Relaxed structures: CuF3

In CuF3, one Cu atom in 6 was replaced by Zn, Ag or Cd. All runs used one cell of 24 atoms, in which the atoms and the lattice relaxed.

CuF3 (P6322), relaxed in r2SCAN+D4:
{"group": "P6_322", "cell": {"a": 4.675, "c": 4.444}, "sites": [["Cu", "2c", "1/3", "2/3", 0.25], ["F", "6g", 0, 0.3524, 0.5]]}

CuF3 (started in P6322), relaxed in HSE06:
{"group": "P312", "cell": {"a": 4.753, "c": 4.483}, "sites": [["Cu", "1c", "1/3", "2/3", 0], ["Cu", "1f", "2/3", "1/3", 0.5], ["F", "6l", 0.3641, 0.0001, 0.2501]]}

Zn substituting for Cu in CuF3 (P6322), 1 in 6, spin-polarized, relaxed in r2SCAN:
{"group": "R32", "cell": {"a": 8.133, "c": 13.31}, "sites": [["Cu", "6c", 0, 0, 0.1675], ["Cu", "9d", 0, 0.3309, 0], ["F", "18f", 0.1012, 0.2234, 0.414], ["F", "18f", 0.1023, 0.2172, 0.0833], ["F", "18f", 0.1041, 0.2187, 0.7502], ["Zn", "3b", 0, 0, 0.5]]}

Zn substituting for Cu in CuF3 (P6322), 1 in 6, spin-polarized, relaxed in PBEsol:
{"group": "R32", "cell": {"a": 8.175, "c": 13.381}, "sites": [["Cu", "6c", 0, 0, 0.1672], ["Cu", "9d", 0, 0.3307, 0], ["F", "18f", 0.1, 0.2236, 0.4137], ["F", "18f", 0.1004, 0.2166, 0.0829], ["F", "18f", 0.1022, 0.2174, 0.7505], ["Zn", "3b", 0, 0, 0.5]]}

Zn substituting for Cu in CuF3 (P6322), 1 in 6, spin-polarized, relaxed in r2SCAN+D4:
{"group": "R32", "cell": {"a": 8.1, "c": 13.28}, "sites": [["Cu", "6c", 0, 0, 0.1674], ["Cu", "9d", 0, 0.331, 0], ["F", "18f", 0.1024, 0.2237, 0.414], ["F", "18f", 0.1034, 0.2178, 0.0833], ["F", "18f", 0.1052, 0.2192, 0.7503], ["Zn", "3b", 0, 0, 0.5]]}

Zn substituting for Cu in CuF3 (P6322), 1 in 6, spin-polarized, relaxed in HSE06:
{"group": "R32", "cell": {"a": 8.201, "c": 13.309}, "sites": [["Cu", "6c", 0, 0, 0.168], ["Cu", "9d", 0, 0.3295, 0], ["F", "18f", 0.0995, 0.2151, 0.0839], ["F", "18f", 0.0996, 0.223, 0.4136], ["F", "18f", 0.1017, 0.2175, 0.7499], ["Zn", "3b", 0, 0, 0.5]]}

Ag substituting for Cu in CuF3 (P6322), 1 in 6, relaxed in r2SCAN:
{"group": "R32", "cell": {"a": 8.242, "c": 13.57}, "sites": [["Ag", "3b", 0, 0, 0.5], ["Cu", "6c", 0, 0, 0.1687], ["Cu", "9d", 0, 0.3265, 0], ["F", "18f", 0.0938, 0.2124, 0.0843], ["F", "18f", 0.0973, 0.2139, 0.7494], ["F", "18f", 0.1014, 0.2286, 0.4121]]}

Ag substituting for Cu in CuF3 (P6322), 1 in 6, relaxed in PBEsol:
{"group": "R32", "cell": {"a": 8.262, "c": 13.564}, "sites": [["Ag", "3b", 0, 0, 0.5], ["Cu", "6c", 0, 0, 0.1688], ["Cu", "9d", 0, 0.3271, 0], ["F", "18f", 0.0944, 0.2126, 0.0845], ["F", "18f", 0.0981, 0.2145, 0.749], ["F", "18f", 0.1028, 0.2282, 0.4129]]}

Ag substituting for Cu in CuF3 (P6322), 1 in 6, relaxed in r2SCAN+D4:
{"group": "R32", "cell": {"a": 8.208, "c": 13.548}, "sites": [["Ag", "3b", 0, 0, 0.5], ["Cu", "6c", 0, 0, 0.1687], ["Cu", "9d", 0, 0.3265, 0], ["F", "18f", 0.095, 0.2129, 0.0844], ["F", "18f", 0.0983, 0.2145, 0.7493], ["F", "18f", 0.1025, 0.229, 0.4121]]}

Ag substituting for Cu in CuF3 (P6322), 1 in 6, relaxed in HSE06:
{"group": "R32", "cell": {"a": 8.515, "c": 13.893}, "sites": [["Ag", "3b", 0, 0, 0.5], ["Cu", "6c", 0, 0, 0.1602], ["Cu", "9d", 0, 0.314, 0], ["F", "18f", 0.0742, 0.2298, 0.4053], ["F", "18f", 0.0927, 0.2089, 0.0787], ["F", "18f", 0.0943, 0.896, 0.7652]]}

Cd substituting for Cu in CuF3 (P6322), 1 in 6, spin-polarized, relaxed in r2SCAN (doubtful):
{"group": "R32", "cell": {"a": 8.274, "c": 13.516}, "sites": [["Cd", "3b", 0, 0, 0.5], ["Cu", "6c", 0, 0, 0.1706], ["Cu", "9d", 0, 0.3236, 0], ["F", "18f", 0.0942, 0.5326, 0.0769], ["F", "18f", 0.0976, 0.2128, 0.0852], ["F", "18f", 0.1049, 0.2177, 0.7482]]}

Cd substituting for Cu in CuF3 (P6322), 1 in 6, spin-polarized, relaxed in PBEsol:
{"group": "R32", "cell": {"a": 8.327, "c": 13.575}, "sites": [["Cd", "3b", 0, 0, 0.5], ["Cu", "6c", 0, 0, 0.1703], ["Cu", "9d", 0, 0.3232, 0], ["F", "18f", 0.0944, 0.5296, 0.0771], ["F", "18f", 0.0947, 0.2119, 0.0843], ["F", "18f", 0.1031, 0.2158, 0.7484]]}

Cd substituting for Cu in CuF3 (P6322), 1 in 6, spin-polarized, relaxed in r2SCAN+D4:
{"group": "R32", "cell": {"a": 8.239, "c": 13.493}, "sites": [["Cd", "3b", 0, 0, 0.5], ["Cu", "6c", 0, 0, 0.1705], ["Cu", "9d", 0, 0.3238, 0], ["F", "18f", 0.0939, 0.5337, 0.0768], ["F", "18f", 0.0988, 0.2134, 0.0852], ["F", "18f", 0.1056, 0.2182, 0.7482]]}

Cd substituting for Cu in CuF3 (P6322), 1 in 6, spin-polarized, relaxed in HSE06:
{"group": "R32", "cell": {"a": 8.335, "c": 13.505}, "sites": [["Cd", "3b", 0, 0, 0.5], ["Cu", "6c", 0, 0, 0.1707], ["Cu", "9d", 0, 0.3237, 0], ["F", "18f", 0.0946, 0.2111, 0.0857], ["F", "18f", 0.096, 0.5336, 0.0764], ["F", "18f", 0.1016, 0.2163, 0.7481]]}
